Relaxed point defects in Fe3Co5 (Cmmm)

Each is one defect in a periodic cell, named by the atoms that it adds and removes. Nearby atoms may have rearranged, and its site needn't be the most stable one. Unless it was free, the lattice is the bulk crystal's, which may come from another functional.

Cu in place of one Fe atom (Co40CuFe23, net moment 139.7 μB), relaxed in r2SCAN:
64
Lattice="5.664 -7.9894 0 5.664 7.9894 0 -5.664 0 7.9935" pbc="T T T"
Fe 2.833 -3.99 0
Co 5.668 -4.021 0.029
Co 1.419 -1.993 0
Fe 0.004 0.023 0.023
Fe 5.668 0.003 0.003
Co 4.252 1.999 0.005
Co 7.084 1.999 0.005
Fe 2.839 3.999 0
Co 5.668 3.997 0.002
Co 4.253 5.996 0
Fe 2.86 -5.998 2
Co 1.425 -3.994 2
Co 4.229 -3.968 2
Fe 2.837 -1.992 2
Fe 5.668 -2 2
Co 1.443 -0.035 2
Co 4.258 0.005 2
Co 7.078 0.005 2
Cu 0.003 2.003 1.999
Fe 2.812 1.991 2
Fe 5.668 2.011 2
Co 1.443 4.022 2
Co 4.247 3.995 2
Fe 2.835 5.998 2
Fe 5.668 5.981 2
Co 4.229 7.955 2
Co 1.42 -5.99 3.995
Co 0.004 -3.992 3.998
Fe 2.833 -3.99 4
Co -1.411 -1.993 3.999
Co 1.419 -1.993 3.999
Co 4.254 -1.995 4.001
Co -2.829 0.002 4.001
Fe 0.004 0.023 3.976
Co 2.837 0.002 4.001
Fe 5.668 0.003 3.997
Co -1.432 2.001 4.028
Co 1.44 2.001 4.028
Co 4.252 1.999 3.995
Co 0.004 3.968 3.97
Fe 2.839 3.999 4
Co 1.418 5.994 4.001
Fe 0.004 -5.981 5.992
Co -1.414 -3.988 5.998
Co 1.422 -3.988 5.998
Co 4.25 -3.988 5.995
Fe -2.828 -1.984 5.997
Fe 0.004 -2.002 5.991
Fe 2.836 -1.984 5.997
Co -1.405 0.002 5.998
Co 1.413 0.002 5.998
Co 4.259 0.002 5.996
Co 7.077 0.002 5.995
Fe -2.828 1.993 5.996
Fe 0.004 2.009 6.001
Fe 2.836 1.993 5.997
Co 1.422 4.001 5.995
Fe 0.004 5.988 6.002
Co -1.41 -1.995 7.992
Co 1.418 -1.995 7.992
Co -2.827 0.002 7.992
Co 2.835 0.002 7.992
Co -4.224 2.001 7.965
Co 4.232 2 7.965

Cu in place of one Co atom (Co39CuFe24, net moment 140.7 μB), relaxed in r2SCAN:
64
Lattice="5.664 -7.9894 0 5.664 7.9894 0 -5.664 0 7.9935" pbc="T T T"
Co 4.257 -5.993 0.001
Co 7.061 -5.953 0.001
Fe 2.836 -4.001 0.001
Co 5.668 -3.992 0.001
Fe 8.5 -3.984 0.001
Co 4.275 -2.032 0.001
Co 7.079 -1.992 0.001
Fe 0.037 0.002 0.001
Cu 2.835 0.002 0.001
Fe 5.635 0.002 0.001
Co 8.5 0.002 0.001
Co 4.275 2.037 0.001
Co 7.079 1.997 0.001
Co 5.668 3.997 0.001
Co 4.257 5.997 0.001
Co 7.061 5.957 0.001
Fe 5.665 -5.98 2.004
Co 1.427 -3.992 1.999
Co 4.245 -3.992 1.999
Fe 0.001 -2.005 2.004
Fe 2.836 -1.966 1.98
Fe 5.671 -2.005 2.004
Fe 8.5 -1.982 1.997
Co -1.404 0.002 1.998
Co 1.394 0.002 2.032
Co 4.278 0.002 2.033
Co 7.076 0.002 1.998
Fe 2.836 1.97 1.98
Fe 5.671 2.01 2.004
Fe 8.5 1.987 1.997
Co 1.427 3.996 1.999
Co 4.245 3.996 1.999
Co 1.422 -5.987 3.999
Co 0.004 -3.993 3.998
Fe 2.836 -3.992 3.998
Co -1.415 -1.998 3.999
Co 1.422 -1.998 3.997
Co 4.249 -1.998 3.997
Co -2.828 0.002 3.994
Fe 0.004 0.002 3.998
Co 2.836 0.002 4.003
Fe 5.668 0.002 3.998
Co -1.415 2.002 3.999
Co 1.422 2.002 3.997
Co 4.249 2.002 3.997
Co 0.004 3.997 3.998
Fe 2.836 3.997 3.998
Co 1.423 5.992 3.999
Fe 0.001 -5.98 5.993
Co -1.419 -3.992 5.997
Co 1.427 -3.993 5.997
Co 4.245 -3.993 5.997
Fe -2.828 -1.966 6.017
Fe 0.007 -2.005 5.992
Fe 2.836 -1.982 5.999
Co -1.386 0.002 5.964
Co 1.412 0.002 5.999
Co 4.26 0.002 5.999
Co 7.058 0.002 5.964
Fe -2.828 1.97 6.017
Fe 0.007 2.01 5.992
Fe 2.836 1.987 5.999
Co 1.427 3.998 5.997
Fe 0.001 5.984 5.992
